Relaxed structures: I4/mcm TlInTe2(110) on P63mc BeO(10-10)

2 cells of TlInTe2(110) on 7 of BeO(10-10), with [1-11] along [2-423]; the film is strained by −0.9% and −5.0% in the plane and +2.3% along its normal. The learned potential PET-MAD placed the film on the substrate, for up to three pairs of terminations. DFT then relaxed up to 6 Å on each side of the interface, with the rest of the substrate held and the rest of the film rigid, and the same atoms of each slab alone.

The interface (98 Be, 16 In, 98 O, 32 Te and 16 Tl atoms), relaxed in r2SCAN+rVV10:
260
Lattice="-5.3774 4.3662 0 -8.0661 -8.7324 0 0 0 56" pbc="T T F"
O -10.756 -5.989 7.347
O -8.067 -5.989 7.347
O -10.756 -1.623 7.347
O -8.067 -1.623 7.347
O -5.379 -1.623 7.347
O -2.69 -1.623 7.347
O -5.379 2.743 7.347
Be -10.756 -4.506 7.569
Be -8.068 -4.506 7.569
Be -5.379 -4.506 7.569
Be -8.068 -0.14 7.569
Be -5.379 -0.14 7.569
Be -2.69 -0.14 7.569
Be -5.379 4.226 7.569
Be -9.411 -6.535 7.981
Be -6.723 -6.535 7.981
O -12.101 -3.828 8.047
O -9.412 -3.828 8.047
O -6.724 -3.828 8.047
O -4.035 -3.828 8.047
Be -9.411 -2.169 7.981
Be -6.723 -2.169 7.981
Be -4.034 -2.169 7.981
O -6.724 0.538 8.047
O -4.035 0.538 8.047
O -1.346 0.538 8.047
Be -6.723 2.197 7.981
Be -4.034 2.197 7.981
O -9.412 -6.01 9.639
O -6.723 -6.01 9.639
O -9.412 -1.644 9.639
O -6.723 -1.644 9.639
O -4.034 -1.644 9.639
O -6.723 2.722 9.639
O -4.034 2.722 9.639
Be -12.099 -4.381 9.67
Be -9.41 -4.381 9.67
Be -6.722 -4.381 9.67
Be -9.41 -0.015 9.67
Be -6.722 -0.015 9.67
Be -4.033 -0.015 9.67
Be -1.344 -0.015 9.67
O -8.066 -8.195 10.398
Be -10.755 -6.539 10.391
Be -8.066 -6.539 10.391
O -10.755 -3.829 10.398
O -8.066 -3.829 10.398
O -5.377 -3.829 10.398
Be -10.755 -2.173 10.391
Be -8.066 -2.173 10.391
Be -5.378 -2.173 10.391
Be -2.689 -2.173 10.391
O -8.066 0.537 10.398
O -5.377 0.537 10.398
O -2.689 0.537 10.398
Be -5.378 2.193 10.391
O -10.755 -6.016 11.952
O -8.066 -6.016 11.952
Be -10.755 -4.366 11.952
Be -8.066 -4.366 11.952
Be -5.377 -4.366 11.952
O -10.755 -1.65 11.952
O -8.066 -1.65 11.952
O -5.377 -1.65 11.952
O -2.689 -1.65 11.952
Be -8.066 0 11.952
Be -5.377 0 11.952
Be -2.689 0 11.952
Be 0 0 11.952
O -5.377 2.716 11.952
Be -9.41 -6.55 12.728
Be -6.722 -6.549 12.728
O -12.099 -3.833 12.728
O -9.41 -3.833 12.728
O -6.722 -3.833 12.728
O -4.033 -3.833 12.728
Be -9.41 -2.183 12.728
Be -6.722 -2.183 12.728
Be -4.033 -2.183 12.728
O -6.722 0.533 12.728
O -4.033 0.533 12.728
O -1.344 0.533 12.728
Be -6.722 2.183 12.728
Be -4.033 2.183 12.728
O -9.41 -6.016 14.281
O -6.722 -6.016 14.281
Be -12.099 -4.366 14.281
Be -9.41 -4.366 14.281
Be -6.722 -4.366 14.281
Be -4.033 -4.366 14.281
O -9.41 -1.65 14.281
O -6.722 -1.65 14.281
O -4.033 -1.65 14.281
Be -6.722 0 14.281
Be -4.033 0 14.281
Be -1.344 0 14.281
O -6.722 2.716 14.281
O -4.033 2.716 14.281
O -8.066 -8.2 15.057
Be -8.066 -6.549 15.057
O -10.755 -3.833 15.057
O -8.066 -3.833 15.057
O -5.377 -3.833 15.057
Be -10.755 -2.183 15.057
Be -8.066 -2.183 15.057
Be -5.377 -2.183 15.057
Be -2.689 -2.183 15.057
O -8.066 0.533 15.057
O -5.377 0.533 15.057
O -2.689 0.533 15.057
Be -5.377 2.183 15.057
Be -2.689 2.183 15.057
O -10.755 -6.016 16.609
O -8.066 -6.016 16.609
Be -10.755 -4.366 16.609
Be -8.066 -4.366 16.609
Be -5.377 -4.366 16.609
O -10.755 -1.65 16.609
O -8.066 -1.65 16.609
O -5.377 -1.65 16.609
O -2.689 -1.65 16.609
Be -8.066 0 16.609
Be -5.377 0 16.609
Be -2.689 0 16.609
Be 0 0 16.609
O -5.377 2.716 16.609
Be -9.41 -6.55 17.385
Be -6.722 -6.549 17.385
O -12.099 -3.833 17.385
O -9.41 -3.833 17.385
O -6.722 -3.833 17.385
O -4.033 -3.833 17.385
Be -9.41 -2.183 17.385
Be -6.722 -2.183 17.385
Be -4.033 -2.183 17.385
O -6.722 0.533 17.385
O -4.033 0.533 17.385
O -1.344 0.533 17.385
Be -6.722 2.183 17.385
Be -4.033 2.183 17.385
O -9.412 -6.015 18.945
O -6.724 -6.015 18.944
O -9.413 -1.65 18.945
O -6.72 -1.648 18.944
O -4.03 -1.648 18.944
O -6.721 2.718 18.946
O -4.032 2.717 18.948
Be -12.103 -4.356 18.953
Be -9.409 -4.356 18.951
Be -6.721 -4.355 18.952
Be -4.035 -4.355 18.95
Be -6.722 0.012 18.952
Be -4.03 0.01 18.95
Be -1.342 0.01 18.955
O -8.066 -8.196 19.709
Be -8.067 -6.565 19.683
O -10.757 -3.83 19.703
O -8.066 -3.829 19.7
O -5.377 -3.83 19.702
Be -10.761 -2.196 19.678
Be -8.064 -2.199 19.673
Be -5.373 -2.2 19.679
Be -2.687 -2.199 19.683
O -8.07 0.537 19.696
O -5.372 0.537 19.698
O -2.687 0.538 19.707
Be -5.379 2.169 19.683
Be -2.687 2.167 19.681
O -10.753 -6.014 21.315
O -8.068 -6.015 21.299
Be -10.759 -4.353 21.349
O -5.372 -1.65 21.303
O -10.761 -1.648 21.308
O -8.066 -1.649 21.297
O -2.685 -1.649 21.307
Be -5.376 0.01 21.35
O -5.377 2.719 21.312
Be -8.069 -8.722 21.385
Be -8.06 -4.356 21.366
Be -5.377 -4.351 21.374
Be -8.069 0.011 21.356
Be -2.683 0.012 21.366
Be -9.406 -6.684 21.818
Be -6.731 -6.676 21.825
Be -9.41 -2.314 21.773
Be -6.72 -2.317 21.792
Be -4.028 -2.321 21.816
Be -6.72 2.045 21.824
Be -4.035 2.049 21.797
O -12.094 -3.806 22.007
O -9.412 -3.803 21.981
O -6.721 -3.8 21.991
O -4.03 -3.81 22.001
O -6.721 0.55 21.955
O -4.032 0.562 22.002
O -1.347 0.56 22.009
Tl -10.535 -3.25 24.729
Tl -3.87 -1.028 24.668
Te -7.848 -5.377 25.051
Te -6.453 1.136 25.116
In -9.469 -5.972 27.279
In -6.166 -4.902 27.293
Te -2.458 0.177 27.328
In -8.138 0.644 27.342
Te -11.861 -4.476 27.424
Te -5.181 -2.292 27.394
Te -9.124 -1.963 27.426
In -4.844 1.678 27.352
Te -7.831 -5.424 29.511
Te -6.486 1.14 29.583
Tl -10.511 -3.229 30.463
Tl -7.149 -2.139 30.457
Tl -3.789 -1.046 30.463
Tl -0.427 0.044 30.457
Te -4.471 -4.326 31.328
Te -3.126 2.224 31.328
Te -7.082 -7.453 33.547
In -9.503 -6.023 33.543
In -6.155 -4.811 33.548
Te -8.576 -3.386 33.546
Te -1.854 -1.203 33.546
Te -5.738 -0.903 33.547
In -8.159 0.527 33.543
In -4.811 1.738 33.548
Te -4.467 -4.325 35.765
Te -3.123 2.224 35.765
Tl -10.51 -3.23 36.628
Tl -7.15 -2.138 36.635
Tl -3.788 -1.047 36.628
Tl -0.428 0.046 36.635
Te -7.831 -5.417 37.499
Te -6.487 1.132 37.499
In -9.516 -5.903 39.719
In -6.142 -4.931 39.714
Te -11.937 -4.477 39.717
Te -5.215 -2.294 39.717
Te -9.098 -1.995 39.719
Te -2.377 0.188 39.719
In -8.171 0.646 39.719
In -4.798 1.618 39.714
Te -7.828 -5.417 41.936
Te -6.484 1.133 41.936
Tl -10.511 -3.229 42.806
Tl -7.149 -2.139 42.799
Tl -3.789 -1.046 42.806
Tl -0.427 0.044 42.799
Te -4.468 -4.329 43.704
Te -3.124 2.22 43.704
Te -7.146 -7.457 45.874
In -9.55 -5.972 45.937
In -6.106 -4.875 45.94
Te -8.51 -3.391 45.861
Te -1.788 -1.208 45.861
Te -5.802 -0.908 45.874
In -8.205 0.578 45.937
In -4.762 1.674 45.94
Te -4.465 -4.329 48.155
Te -3.121 2.22 48.155
Tl -7.175 -2.157 48.586
Tl -0.453 0.026 48.586

The strained slab of I4/mcm TlInTe2(110) alone (16 In, 32 Te and 16 Tl atoms), relaxed in r2SCAN+rVV10:
64
Lattice="-5.3774 4.3662 0 -8.0661 -8.7324 0 0 0 38.4" pbc="T T F"
Tl -10.557 -3.238 7.247
Tl -3.841 -1.055 7.244
Te -7.825 -5.407 7.679
Te -6.478 1.147 7.679
In -9.461 -5.96 9.893
In -6.185 -4.873 9.898
In -8.117 0.59 9.893
In -4.839 1.677 9.898
Te -11.865 -4.475 9.977
Te -5.142 -2.291 9.978
Te -9.159 -1.99 9.955
Te -2.437 0.191 9.954
Te -7.823 -5.415 12.131
Te -6.482 1.134 12.131
Tl -10.503 -3.222 13.033
Tl -7.141 -2.131 13.026
Tl -3.781 -1.039 13.033
Tl -0.419 0.052 13.026
Te -4.463 -4.318 13.897
Te -3.119 2.231 13.897
Te -7.074 -7.445 16.117
In -9.495 -6.015 16.112
In -6.147 -4.804 16.118
Te -8.568 -3.378 16.115
Te -1.847 -1.195 16.115
Te -5.73 -0.896 16.117
In -8.151 0.534 16.112
In -4.803 1.745 16.118
Te -4.46 -4.318 18.334
Te -3.115 2.232 18.334
Tl -10.502 -3.223 19.198
Tl -7.142 -2.13 19.204
Tl -3.78 -1.04 19.198
Tl -0.421 0.053 19.204
Te -7.824 -5.41 20.068
Te -6.479 1.139 20.068
In -9.508 -5.896 22.289
In -6.134 -4.924 22.284
Te -11.929 -4.47 22.287
Te -5.207 -2.287 22.287
Te -9.091 -1.987 22.288
Te -2.369 0.196 22.288
In -8.164 0.654 22.289
In -4.79 1.626 22.284
Te -7.821 -5.409 24.505
Te -6.476 1.14 24.505
Tl -10.503 -3.222 25.375
Tl -7.141 -2.131 25.369
Tl -3.781 -1.039 25.375
Tl -0.419 0.052 25.369
Te -4.46 -4.322 26.273
Te -3.116 2.227 26.273
Te -7.139 -7.45 28.443
Te -8.502 -3.384 28.431
Te -1.781 -1.201 28.431
Te -5.794 -0.9 28.443
In -9.542 -5.964 28.506
In -6.099 -4.868 28.509
In -8.198 0.585 28.506
In -4.754 1.681 28.509
Te -4.457 -4.322 30.724
Te -3.113 2.228 30.724
Tl -7.167 -2.15 31.156
Tl -0.446 0.033 31.156
